Relaxed structures from a DFT study of V on Si's site at the Si core of the basal 30° Shockley partial in SiC (P63mc)

They can include metastable forms and reference structures, such as a clean host or a free molecule. Learned potentials proposed many of the starting structures, and made any amorphous part.

The defect in the dipole's cell (C448Si447V, charge +1), relaxed in r2SCAN:
896
Lattice="19.1785 -20.1684 -0.681 18.2296 20.1684 0.7312 0 0 12.3107" pbc="T T T"
Si 11.868 0.265 0.046
Si 20.811 -2.199 0.13
C 15.394 -0.33 0.086
C 17.272 -17.956 0.193
Si 20.838 -17.332 0.196
C 20.888 -15.442 0.249
C 20.894 -5.354 0.239
Si 19.101 -4.729 0.227
C 19.049 -2.834 0.157
C 24.41 -2.803 0.172
Si 15.489 -2.219 0.193
Si 26.169 -2.138 0.168
C 15.553 -15.434 0.287
Si 19.115 -14.808 0.261
C 19.141 -12.913 0.291
C 24.502 -12.926 0.313
Si 15.585 -12.288 0.326
Si 20.926 -12.29 0.291
C 15.592 -10.404 0.325
C 20.932 -10.398 0.302
Si 17.368 -9.772 0.302
Si 22.712 -9.764 0.322
C 17.361 -7.88 0.283
C 22.705 -7.861 0.315
Si 15.581 -7.261 0.298
Si 20.915 -7.245 0.282
C 15.561 -5.376 0.271
C 26.273 -5.304 0.349
Si 13.781 -4.756 0.311
Si 24.461 -4.7 0.271
C 13.741 -2.863 0.276
Si 10.25 -2.318 0.337
C 13.806 -12.906 0.366
C 10.257 -10.392 0.428
C 26.287 -10.403 0.383
Si 12.037 -9.774 0.376
Si 28.07 -9.772 0.45
C 12.033 -7.893 0.357
Si 10.253 -7.286 0.418
Si 26.279 -7.22 0.387
C 10.249 -5.414 0.422
C 28.065 -7.855 0.475
Si 8.479 -4.785 0.496
Si 29.897 -4.727 0.532
C 8.486 -2.907 0.536
C 31.675 -5.349 0.598
C 29.959 -2.814 0.578
Si 8.668 0.247 0.592
C 3.221 -2.845 0.666
Si 5 -2.222 0.651
Si 31.786 -2.181 0.701
C 5.074 -0.327 0.749
C 31.888 -0.296 0.837
Si 3.327 0.313 0.778
Si 35.428 0.324 0.838
Si 30.152 0.327 0.891
C 3.426 2.203 0.874
Si 7.051 2.787 0.938
C 8.848 2.115 0.989
C 30.2 2.225 1.035
Si 33.745 2.849 0.962
C 7.09 4.685 0.996
Si 5.304 5.338 0.964
Si 7.111 7.859 1.04
Si 28.481 2.968 1.147
Si 10.698 5.296 1.122
Si 32.019 5.375 1.072
C 10.69 7.212 1.123
C 28.491 4.821 1.167
Si 26.71 5.42 1.242
C 26.709 7.295 1.233
Si 12.473 7.851 1.205
Si 28.488 7.905 1.174
C 12.464 9.755 1.216
Si 24.927 10.399 1.228
C 24.929 12.28 1.224
Si 12.474 12.917 1.247
C 24.998 2.252 1.317
C 12.497 4.684 1.258
C 23.182 4.752 1.323
Si 16.077 5.349 1.327
Si 21.403 5.373 1.343
C 16.052 7.246 1.283
C 21.384 7.264 1.31
Si 17.828 7.876 1.304
Si 23.154 7.897 1.285
C 17.818 9.765 1.292
C 23.15 9.775 1.266
Si 14.25 10.388 1.261
Si 19.597 10.399 1.293
C 14.253 12.292 1.282
C 19.604 12.292 1.3
Si 17.83 12.914 1.308
Si 23.159 12.908 1.27
C 17.854 14.805 1.34
C 23.175 14.791 1.301
Si 16.086 15.437 1.339
Si 21.412 15.431 1.337
Si 25.059 0.357 1.435
C 14.341 2.19 1.422
C 19.706 2.216 1.427
Si 12.524 2.785 1.353
Si 17.916 2.837 1.426
Si 23.22 2.867 1.372
C 17.865 4.726 1.358
C 16.136 17.334 1.401
Si 17.929 17.964 1.418
C 23.337 -0.298 1.524
Si 19.803 0.321 1.533
C 18.005 19.86 1.496
C 18.058 -0.322 1.574
Si 14.451 0.298 1.6
C 19.933 -17.959 1.721
Si 18.171 -17.327 1.74
C 16.392 -2.846 1.731
C 21.724 -2.823 1.693
Si 18.147 -2.21 1.685
Si 23.489 -2.182 1.683
C 12.662 -0.352 1.694
C 18.216 -15.439 1.794
Si 16.449 -14.804 1.825
Si 21.794 -14.815 1.798
C 21.819 -12.916 1.828
Si 18.252 -12.289 1.835
Si 23.606 -12.295 1.85
C 18.26 -10.402 1.839
Si 20.038 -9.768 1.837
C 14.694 -7.881 1.847
C 20.029 -7.872 1.823
Si 18.246 -7.253 1.815
C 18.224 -5.365 1.779
C 23.578 -5.335 1.815
Si 16.439 -4.739 1.792
Si 21.775 -4.719 1.773
C 27.133 -2.741 1.777
Si 12.827 -2.234 1.807
C 16.471 -12.913 1.856
Si 12.924 -12.275 1.915
C 12.928 -10.399 1.907
C 23.609 -10.396 1.868
Si 14.702 -9.771 1.867
Si 25.392 -9.763 1.912
C 25.386 -7.849 1.918
Si 12.913 -7.266 1.883
Si 23.593 -7.233 1.858
C 12.894 -5.38 1.867
Si 11.113 -4.758 1.944
Si 27.168 -4.674 1.896
Si 9.364 -9.774 1.976
C 9.362 -7.9 1.962
Si 7.59 -7.276 2.022
Si 28.963 -7.233 2.033
C 7.598 -5.401 2.045
C 28.97 -5.306 2.048
C 11.067 -2.832 1.951
Si 5.839 -4.75 2.106
Si 7.666 -2.259 2.117
V 29.03 -2.198 2.149
Si 32.59 -4.724 2.161
C 5.877 -2.856 2.164
C 32.645 -2.824 2.235
Si 2.352 -2.208 2.216
C 7.827 -0.367 2.195
Si 34.449 -2.199 2.27
C 2.421 -0.313 2.294
Si 0.671 0.32 2.317
Si 6.027 0.287 2.277
C 34.524 -0.304 2.367
Si 32.773 0.338 2.403
Si 27.623 0.543 2.358
C 6.126 2.175 2.445
Si 4.346 2.82 2.43
C 29.279 -0.318 2.479
C 32.848 2.221 2.498
C 4.395 4.713 2.487
Si 9.781 2.727 2.619
Si 31.098 2.862 2.571
C 9.791 4.646 2.625
C 31.125 4.747 2.616
Si 8.001 5.309 2.559
C 8.008 7.222 2.584
C 27.625 2.36 2.714
Si 29.371 5.419 2.697
C 29.377 7.294 2.705
Si 9.793 7.848 2.652
C 9.787 9.756 2.679
Si 11.569 10.39 2.745
Si 25.849 2.916 2.829
C 25.83 4.787 2.8
Si 13.395 5.329 2.799
Si 24.054 5.396 2.846
C 13.375 7.232 2.76
C 24.044 7.28 2.821
Si 15.155 7.865 2.81
Si 20.493 7.884 2.846
Si 25.818 7.904 2.778
C 15.144 9.76 2.807
C 20.486 9.77 2.83
C 25.816 9.776 2.759
Si 16.927 10.393 2.829
Si 22.263 10.402 2.81
C 11.568 12.303 2.772
C 16.932 12.291 2.843
C 22.268 12.29 2.812
Si 15.156 12.913 2.831
Si 20.497 12.914 2.84
C 11.607 2.136 2.896
C 22.356 2.23 2.93
Si 15.238 2.824 2.95
C 15.191 4.714 2.867
C 20.527 4.736 2.893
Si 18.744 5.361 2.89
C 18.721 7.255 2.85
C 15.181 14.808 2.863
C 20.518 14.801 2.871
Si 18.752 15.435 2.889
C 18.798 17.33 2.947
C 26.045 -0.247 2.988
Si 22.44 0.337 3.046
C 17.037 2.206 2.975
Si 20.574 2.849 2.952
C 15.403 -0.334 3.131
C 20.697 -0.312 3.092
Si 17.148 0.311 3.088
C 19.047 -2.834 3.238
Si 20.809 -2.199 3.211
C 17.272 -17.955 3.27
Si 20.839 -17.332 3.272
C 20.889 -15.442 3.327
Si 19.115 -14.808 3.338
C 15.562 -5.376 3.345
C 20.893 -5.354 3.319
Si 19.101 -4.729 3.307
C 13.742 -2.867 3.332
C 24.44 -2.789 3.258
Si 15.49 -2.223 3.257
Si 26.219 -2.114 3.277
Si 11.791 0.254 3.295
C 15.554 -15.433 3.364
C 13.806 -12.905 3.443
C 19.141 -12.913 3.369
C 24.5 -12.923 3.391
Si 15.586 -12.287 3.402
Si 20.926 -12.29 3.369
C 15.592 -10.404 3.4
C 20.931 -10.398 3.379
Si 17.369 -9.772 3.379
Si 22.712 -9.765 3.4
C 12.033 -7.893 3.434
C 17.361 -7.88 3.36
C 22.704 -7.863 3.393
Si 15.582 -7.261 3.376
Si 20.915 -7.245 3.36
C 26.277 -5.301 3.432
Si 13.782 -4.758 3.384
Si 24.47 -4.693 3.352
C 10.257 -10.39 3.506
C 26.287 -10.403 3.461
Si 12.037 -9.774 3.452
Si 28.07 -9.771 3.528
Si 10.253 -7.287 3.486
Si 26.28 -7.218 3.467
C 10.248 -5.417 3.492
C 28.065 -7.854 3.553
Si 8.476 -4.791 3.585
Si 29.901 -4.715 3.627
C 8.474 -2.917 3.646
Si 10.229 -2.317 3.598
C 31.676 -5.347 3.674
C 3.221 -2.844 3.738
C 29.985 -2.807 3.732
Si 5.002 -2.221 3.72
Si 31.789 -2.176 3.788
C 5.084 -0.327 3.792
Si 3.331 0.312 3.835
Si 8.594 0.262 3.841
C 31.862 -0.288 3.933
Si 35.43 0.325 3.918
C 3.429 2.202 3.949
Si 30.115 0.375 4.035
Si 7.037 2.802 4.023
Si 33.745 2.85 4.042
Si 5.3 5.343 4.043
C 8.813 2.139 4.085
C 30.208 2.247 4.118
C 7.083 4.696 4.075
Si 32.02 5.376 4.149
Si 7.111 7.859 4.117
C 10.218 -0.507 4.16
Si 28.475 2.933 4.238
C 28.487 4.803 4.247
Si 10.7 5.296 4.196
C 10.691 7.213 4.199
C 12.503 4.689 4.329
Si 26.712 5.417 4.321
C 26.71 7.294 4.31
Si 12.473 7.851 4.283
Si 28.487 7.908 4.252
C 12.465 9.755 4.293
C 23.15 9.776 4.343
Si 14.25 10.388 4.339
Si 24.927 10.4 4.305
C 24.93 12.281 4.3
Si 12.474 12.919 4.326
Si 23.16 12.909 4.346
C 24.997 2.261 4.392
Si 12.537 2.796 4.425
Si 23.22 2.868 4.447
C 17.864 4.725 4.436
C 23.182 4.753 4.4
Si 16.075 5.348 4.405
Si 21.403 5.374 4.42
C 16.052 7.246 4.361
C 21.384 7.265 4.387
Si 17.828 7.875 4.382
Si 23.154 7.897 4.362
C 17.818 9.765 4.37
Si 19.597 10.398 4.37
C 14.253 12.292 4.36
C 19.604 12.292 4.378
Si 17.83 12.914 4.387
C 17.855 14.804 4.418
C 23.175 14.792 4.374
Si 16.087 15.437 4.418
Si 21.412 15.431 4.413
Si 25.104 0.373 4.501
C 14.357 2.191 4.494
C 19.703 2.215 4.506
Si 17.913 2.836 4.505
C 16.139 17.334 4.481
Si 17.93 17.964 4.497
C 23.36 -0.289 4.586
Si 19.793 0.32 4.613
C 18.006 19.859 4.576
C 18.04 -0.32 4.654
Si 14.536 0.297 4.662
C 19.935 -17.96 4.799
Si 18.172 -17.328 4.818
Si 21.779 -4.717 4.85
C 16.381 -2.843 4.81
C 21.731 -2.82 4.767
Si 18.14 -2.209 4.763
Si 23.497 -2.173 4.761
C 12.847 -0.367 4.75
C 18.217 -15.439 4.872
Si 16.449 -14.803 4.904
Si 21.791 -14.811 4.876
C 16.471 -12.912 4.934
C 21.817 -12.913 4.906
Si 18.252 -12.289 4.913
Si 23.606 -12.295 4.928
C 18.259 -10.402 4.917
C 23.609 -10.396 4.946
Si 14.707 -9.777 4.945
Si 20.037 -9.768 4.915
C 14.705 -7.894 4.924
C 20.028 -7.872 4.901
Si 18.244 -7.253 4.893
Si 23.594 -7.232 4.935
C 12.927 -5.419 4.944
C 18.22 -5.364 4.857
C 23.58 -5.335 4.891
Si 16.434 -4.738 4.87
C 27.202 -2.728 4.885
Si 12.873 -2.261 4.881
Si 12.925 -12.273 4.992
C 12.929 -10.397 4.985
Si 25.392 -9.762 4.99
C 9.365 -7.892 5.041
C 25.386 -7.848 4.996
Si 12.93 -7.286 4.961
Si 11.153 -4.838 5.018
Si 27.186 -4.661 4.978
C 11.167 -3.009 5.02
Si 9.366 -9.77 5.054
Si 7.588 -7.278 5.102
Si 28.965 -7.23 5.111
C 7.59 -5.406 5.126
C 28.973 -5.317 5.126
Si 5.83 -4.756 5.184
Si 32.59 -4.724 5.24
C 5.844 -2.87 5.244
Si 7.603 -2.251 5.199
Si 29.021 -2.134 5.238
C 32.652 -2.826 5.314
Si 2.358 -2.209 5.295
Si 34.449 -2.199 5.349
C 7.615 -0.358 5.296
C 2.44 -0.313 5.37
C 34.53 -0.304 5.442
Si 0.679 0.319 5.395
Si 5.93 0.303 5.369
C 29.161 -0.257 5.519
Si 32.782 0.338 5.479
C 6.102 2.189 5.525
Si 4.335 2.832 5.51
C 32.851 2.224 5.576
C 4.389 4.721 5.566
Si 8.003 5.309 5.636
Si 9.8 2.74 5.687
Si 31.103 2.872 5.65
C 9.797 4.653 5.702
C 31.128 4.754 5.695
C 8.008 7.223 5.662
Si 9.793 7.847 5.73
C 27.591 2.374 5.783
Si 29.372 5.424 5.767
C 13.374 7.23 5.839
C 29.378 7.297 5.779
C 9.787 9.756 5.756
C 25.816 9.779 5.836
Si 11.57 10.39 5.823
C 11.569 12.302 5.849
C 10.244 -0.516 5.899
Si 25.835 2.932 5.902
C 15.189 4.713 5.948
C 25.822 4.798 5.879
Si 13.393 5.325 5.88
Si 24.05 5.402 5.923
C 18.722 7.255 5.927
C 24.042 7.284 5.899
Si 15.154 7.864 5.888
Si 20.494 7.885 5.924
Si 25.817 7.905 5.855
C 15.144 9.759 5.884
C 20.487 9.77 5.908
Si 16.926 10.393 5.907
Si 22.263 10.403 5.887
C 16.932 12.291 5.92
C 22.269 12.291 5.889
Si 15.156 12.913 5.909
Si 20.497 12.915 5.917
C 15.181 14.807 5.94
C 20.52 14.802 5.948
C 25.948 -0.285 6.045
C 11.638 2.154 5.955
C 22.359 2.23 6.007
Si 15.235 2.823 6.03
Si 20.576 2.848 6.029
C 20.528 4.736 5.97
Si 18.745 5.361 5.967
Si 18.754 15.436 5.967
C 18.801 17.331 6.026
Si 22.452 0.337 6.113
Si 27.585 0.56 6.145
C 17.035 2.206 6.057
C 15.394 -0.33 6.242
C 20.705 -0.311 6.164
Si 11.868 0.265 6.202
Si 17.143 0.312 6.186
C 17.272 -17.956 6.349
C 19.049 -2.834 6.312
C 24.431 -2.8 6.335
Si 15.489 -2.219 6.348
Si 20.812 -2.199 6.286
Si 26.203 -2.136 6.347
Si 20.838 -17.332 6.352
C 15.553 -15.434 6.443
C 20.888 -15.442 6.405
Si 19.115 -14.808 6.416
C 19.141 -12.913 6.447
Si 20.926 -12.29 6.447
C 17.361 -7.88 6.439
Si 20.916 -7.245 6.437
C 15.561 -5.376 6.426
C 20.894 -5.354 6.395
Si 19.102 -4.729 6.383
Si 24.469 -4.698 6.429
C 13.741 -2.863 6.431
C 13.806 -12.903 6.522
C 24.502 -12.926 6.469
Si 15.585 -12.287 6.482
C 15.592 -10.404 6.481
C 20.932 -10.398 6.457
C 26.288 -10.403 6.538
Si 12.037 -9.774 6.532
Si 17.369 -9.772 6.457
Si 22.712 -9.764 6.478
C 12.033 -7.893 6.512
C 22.704 -7.861 6.47
Si 15.581 -7.261 6.454
Si 26.283 -7.214 6.544
C 26.28 -5.298 6.509
Si 13.78 -4.756 6.467
Si 10.25 -2.318 6.492
C 10.257 -10.391 6.584
Si 28.07 -9.77 6.605
C 28.066 -7.854 6.63
Si 10.253 -7.286 6.573
C 10.249 -5.414 6.577
Si 8.479 -4.785 6.651
Si 29.898 -4.7 6.699
C 8.486 -2.907 6.691
Si 8.668 0.247 6.747
C 31.674 -5.348 6.752
C 3.221 -2.845 6.822
C 29.943 -2.8 6.762
Si 5 -2.222 6.806
Si 31.761 -2.188 6.851
C 5.074 -0.327 6.904
Si 3.327 0.313 6.933
C 31.881 -0.294 6.994
Si 35.426 0.324 6.995
C 3.426 2.203 7.029
Si 30.147 0.351 7.073
C 8.848 2.115 7.144
Si 7.051 2.787 7.093
Si 33.745 2.849 7.121
Si 5.304 5.338 7.12
C 30.203 2.244 7.185
C 7.09 4.685 7.151
Si 32.02 5.378 7.228
Si 7.112 7.859 7.195
Si 28.48 2.976 7.302
C 28.491 4.828 7.321
Si 10.698 5.296 7.277
C 10.69 7.212 7.279
Si 28.487 7.906 7.329
C 12.497 4.684 7.413
Si 26.709 5.423 7.397
C 16.052 7.246 7.439
C 26.708 7.298 7.388
Si 12.473 7.852 7.361
Si 23.153 7.897 7.44
C 12.465 9.755 7.371
C 17.818 9.765 7.448
C 23.15 9.776 7.422
Si 14.249 10.389 7.417
Si 19.597 10.399 7.448
Si 24.927 10.399 7.384
C 14.253 12.292 7.437
C 24.929 12.28 7.379
Si 12.474 12.921 7.403
Si 23.159 12.908 7.426
C 24.998 2.252 7.472
Si 12.524 2.786 7.509
Si 23.221 2.867 7.527
C 17.865 4.726 7.513
C 23.182 4.753 7.478
Si 16.077 5.35 7.483
Si 21.403 5.373 7.498
C 21.384 7.264 7.465
Si 17.828 7.876 7.46
C 19.604 12.292 7.455
Si 17.829 12.914 7.464
C 17.854 14.805 7.496
C 23.175 14.791 7.457
Si 16.086 15.438 7.496
Si 21.412 15.431 7.493
Si 25.068 0.355 7.591
C 14.341 2.19 7.577
C 19.706 2.216 7.583
Si 17.916 2.837 7.582
C 16.138 17.334 7.561
Si 17.929 17.964 7.575
C 18.058 -0.322 7.729
C 23.341 -0.298 7.68
Si 19.804 0.321 7.689
C 18.005 19.86 7.652
C 21.727 -2.823 7.847
Si 18.146 -2.21 7.839
Si 23.495 -2.182 7.839
C 12.662 -0.352 7.849
Si 14.451 0.298 7.755
C 19.933 -17.959 7.877
Si 18.171 -17.327 7.896
C 18.216 -15.439 7.95
C 18.224 -5.365 7.934
Si 16.439 -4.739 7.947
Si 21.778 -4.719 7.927
C 16.392 -2.846 7.886
Si 16.449 -14.803 7.981
Si 21.794 -14.815 7.953
C 16.471 -12.913 8.011
C 21.819 -12.916 7.984
Si 18.252 -12.289 7.99
Si 23.606 -12.295 8.005
C 18.259 -10.402 7.995
C 23.609 -10.396 8.023
Si 14.702 -9.771 8.023
Si 20.038 -9.768 7.993
C 14.694 -7.881 8.002
C 20.029 -7.872 7.978
Si 12.913 -7.266 8.039
Si 18.246 -7.253 7.971
Si 23.594 -7.232 8.013
C 12.894 -5.38 8.022
C 23.58 -5.335 7.97
C 27.206 -2.721 7.964
Si 12.827 -2.234 7.963
Si 12.924 -12.274 8.071
C 12.928 -10.399 8.063
Si 9.364 -9.774 8.131
Si 25.392 -9.762 8.067
C 9.362 -7.899 8.118
C 25.387 -7.848 8.072
Si 11.113 -4.758 8.099
Si 27.189 -4.657 8.054
C 11.067 -2.832 8.106
Si 7.59 -7.276 8.178
Si 28.966 -7.227 8.187
C 7.598 -5.401 8.201
C 28.975 -5.317 8.204
Si 5.839 -4.75 8.261
Si 32.585 -4.723 8.316
C 5.877 -2.856 8.319
Si 7.666 -2.259 8.273
Si 29.046 -2.157 8.298
C 32.633 -2.824 8.388
Si 2.351 -2.208 8.372
Si 34.437 -2.2 8.425
C 7.827 -0.367 8.351
C 2.421 -0.313 8.449
Si 6.027 0.287 8.433
C 34.523 -0.305 8.522
Si 0.671 0.32 8.473
Si 27.632 0.552 8.505
C 29.272 -0.293 8.61
Si 32.769 0.333 8.559
C 6.126 2.175 8.6
Si 4.346 2.82 8.585
C 4.395 4.713 8.643
C 32.847 2.22 8.654
Si 31.096 2.865 8.725
Si 8.001 5.309 8.714
C 8.008 7.222 8.739
Si 9.781 2.727 8.775
C 9.791 4.646 8.78
C 31.125 4.75 8.773
Si 9.793 7.848 8.807
C 9.787 9.756 8.834
C 27.62 2.368 8.864
Si 29.371 5.42 8.852
C 13.375 7.232 8.915
C 29.377 7.295 8.861
Si 25.817 7.904 8.933
C 25.815 9.777 8.915
Si 11.57 10.391 8.9
C 11.569 12.302 8.927
Si 25.85 2.921 8.981
C 15.191 4.714 9.022
C 20.527 4.736 9.049
C 25.827 4.791 8.954
Si 13.395 5.329 8.954
Si 18.744 5.361 9.045
Si 24.053 5.398 9.001
C 18.721 7.255 9.005
C 24.043 7.282 8.977
Si 15.154 7.865 8.966
Si 20.493 7.885 9.002
C 15.144 9.76 8.962
C 20.486 9.77 8.985
Si 16.926 10.394 8.984
Si 22.262 10.402 8.965
C 16.932 12.291 8.998
C 22.268 12.29 8.967
Si 15.154 12.914 8.986
Si 20.497 12.914 8.995
C 15.179 14.808 9.018
C 20.518 14.801 9.026
Si 18.752 15.435 9.044
C 26.053 -0.247 9.145
C 11.607 2.136 9.051
C 17.037 2.206 9.13
C 22.356 2.23 9.085
Si 15.238 2.824 9.105
Si 20.574 2.849 9.107
C 18.798 17.33 9.103
C 20.698 -0.311 9.247
Si 17.148 0.311 9.243
Si 22.442 0.337 9.2
C 15.403 -0.334 9.286
C 17.272 -17.956 9.426
Si 20.839 -17.332 9.427
C 19.047 -2.834 9.392
C 24.443 -2.788 9.41
Si 15.49 -2.222 9.413
Si 20.808 -2.199 9.364
Si 26.225 -2.118 9.422
C 15.554 -15.434 9.52
C 20.889 -15.442 9.482
Si 19.116 -14.808 9.493
C 19.141 -12.913 9.524
C 24.5 -12.923 9.546
Si 20.926 -12.29 9.524
C 20.931 -10.398 9.534
Si 17.369 -9.772 9.534
C 17.361 -7.88 9.515
C 22.704 -7.863 9.547
Si 15.582 -7.261 9.531
Si 20.915 -7.246 9.515
C 15.562 -5.376 9.501
C 20.893 -5.354 9.473
Si 13.782 -4.758 9.539
Si 19.101 -4.729 9.461
Si 24.473 -4.692 9.505
C 13.742 -2.867 9.488
Si 11.791 0.254 9.45
C 13.806 -12.906 9.6
Si 15.585 -12.288 9.558
C 15.592 -10.405 9.555
C 26.287 -10.403 9.616
Si 12.037 -9.774 9.608
Si 22.712 -9.765 9.555
C 12.033 -7.893 9.589
Si 10.253 -7.287 9.641
Si 26.282 -7.215 9.62
C 10.248 -5.417 9.647
C 26.28 -5.3 9.584
C 10.257 -10.391 9.662
Si 28.07 -9.771 9.682
C 28.066 -7.855 9.707
Si 8.476 -4.791 9.74
C 31.672 -5.349 9.831
Si 29.894 -4.704 9.776
C 8.474 -2.918 9.802
C 29.934 -2.805 9.849
Si 10.229 -2.317 9.753
C 3.222 -2.844 9.894
Si 5.002 -2.221 9.875
Si 31.751 -2.185 9.932
C 5.084 -0.327 9.948
Si 3.331 0.312 9.99
Si 8.594 0.262 9.996
C 31.862 -0.293 10.09
Si 35.429 0.323 10.071
C 3.429 2.202 10.104
Si 30.108 0.354 10.155
C 8.813 2.139 10.241
Si 7.037 2.802 10.178
Si 33.744 2.849 10.195
C 7.082 4.696 10.23
Si 5.3 5.343 10.198
C 10.218 -0.507 10.315
C 30.205 2.238 10.268
Si 32.02 5.374 10.305
Si 7.111 7.859 10.272
Si 28.475 2.93 10.386
C 28.486 4.801 10.403
Si 10.7 5.296 10.351
C 10.691 7.213 10.355
Si 12.473 7.851 10.438
Si 28.487 7.907 10.407
C 12.465 9.754 10.448
C 24.998 2.262 10.546
C 12.503 4.689 10.485
Si 26.711 5.416 10.475
C 16.052 7.245 10.517
C 21.384 7.265 10.543
C 26.71 7.294 10.466
Si 17.828 7.875 10.537
Si 23.154 7.897 10.517
C 17.818 9.765 10.525
C 23.15 9.776 10.499
Si 14.249 10.388 10.494
Si 19.597 10.398 10.526
Si 24.927 10.4 10.461
C 14.253 12.292 10.515
C 19.604 12.292 10.533
C 24.93 12.281 10.456
Si 12.474 12.92 10.48
Si 17.829 12.914 10.542
Si 23.16 12.909 10.501
C 23.175 14.792 10.529
C 14.357 2.191 10.649
Si 12.537 2.796 10.58
Si 23.221 2.868 10.602
C 17.864 4.725 10.592
C 23.182 4.754 10.555
Si 16.075 5.348 10.561
Si 21.403 5.374 10.575
C 17.854 14.805 10.574
Si 16.085 15.437 10.572
Si 21.412 15.431 10.568
C 16.134 17.333 10.635
C 23.363 -0.289 10.742
Si 25.109 0.375 10.651
C 19.703 2.215 10.662
Si 17.913 2.836 10.66
Si 17.928 17.964 10.652
C 18.005 19.859 10.731
C 18.04 -0.32 10.809
Si 14.536 0.297 10.817
Si 19.793 0.32 10.768
C 21.726 -2.821 10.92
Si 18.14 -2.209 10.918
Si 23.491 -2.174 10.905
C 12.847 -0.367 10.906
C 19.935 -17.96 10.954
Si 18.172 -17.328 10.973
C 18.217 -15.439 11.028
Si 21.791 -14.811 11.031
Si 18.244 -7.253 11.048
C 18.22 -5.364 11.012
C 23.578 -5.337 11.043
Si 16.434 -4.738 11.025
Si 21.778 -4.718 11.003
C 16.381 -2.843 10.965
C 27.186 -2.734 11.043
Si 12.873 -2.261 11.036
Si 16.449 -14.804 11.059
C 16.471 -12.912 11.089
C 21.817 -12.914 11.062
Si 12.924 -12.274 11.148
Si 18.252 -12.289 11.068
Si 23.606 -12.295 11.084
C 12.928 -10.398 11.14
C 18.259 -10.402 11.073
C 23.609 -10.397 11.101
Si 14.707 -9.777 11.1
Si 20.037 -9.769 11.07
Si 25.392 -9.763 11.144
C 14.705 -7.894 11.079
C 20.028 -7.872 11.056
C 25.386 -7.849 11.149
Si 12.93 -7.286 11.116
Si 23.594 -7.233 11.088
C 12.927 -5.419 11.099
Si 27.181 -4.663 11.129
Si 9.366 -9.771 11.209
C 9.365 -7.892 11.196
Si 11.153 -4.838 11.173
C 11.167 -3.009 11.176
Si 7.588 -7.278 11.257
Si 28.964 -7.233 11.264
C 7.59 -5.406 11.281
C 28.969 -5.322 11.281
Si 5.83 -4.756 11.339
Si 32.587 -4.726 11.39
C 5.844 -2.87 11.399
Si 7.603 -2.251 11.354
Si 2.358 -2.209 11.449
Si 28.997 -2.143 11.355
C 32.638 -2.828 11.462
Si 34.443 -2.199 11.5
C 7.615 -0.358 11.451
C 2.44 -0.313 11.526
Si 0.679 0.319 11.549
Si 5.93 0.303 11.524
C 34.531 -0.306 11.597
Si 32.783 0.335 11.622
C 29.162 -0.269 11.666
C 6.102 2.189 11.68
C 32.851 2.22 11.731
Si 4.335 2.832 11.665
C 4.389 4.721 11.721
Si 9.8 2.74 11.842
Si 31.099 2.859 11.798
Si 8.003 5.309 11.791
C 8.008 7.222 11.817
C 27.592 2.369 11.938
C 9.797 4.653 11.857
C 31.125 4.745 11.852
Si 29.372 5.42 11.921
C 29.377 7.294 11.935
Si 9.793 7.847 11.885
C 9.787 9.756 11.911
C 25.822 4.796 12.034
Si 13.393 5.325 12.035
C 13.374 7.23 11.994
Si 15.154 7.864 12.044
Si 25.818 7.905 12.01
C 15.143 9.759 12.039
C 25.816 9.778 11.992
Si 11.57 10.389 11.978
Si 22.263 10.403 12.043
C 11.569 12.301 12.005
C 22.269 12.291 12.045
C 10.244 -0.516 12.055
C 11.638 2.154 12.111
Si 25.835 2.93 12.056
C 15.189 4.713 12.103
C 20.528 4.736 12.126
Si 18.745 5.361 12.122
Si 24.05 5.401 12.078
C 18.722 7.255 12.083
C 24.042 7.283 12.054
Si 20.494 7.885 12.079
C 20.486 9.77 12.063
Si 16.926 10.393 12.062
C 16.932 12.291 12.076
Si 15.155 12.913 12.063
Si 20.497 12.915 12.072
C 15.18 14.807 12.096
C 20.519 14.802 12.104
Si 18.753 15.436 12.121
C 25.951 -0.282 12.208
C 17.035 2.206 12.212
C 22.36 2.23 12.162
Si 15.235 2.823 12.185
Si 20.576 2.848 12.184
C 18.8 17.331 12.18
C 20.705 -0.311 12.319
Si 17.143 0.312 12.341
Si 22.451 0.337 12.267
Si 27.595 0.557 12.296
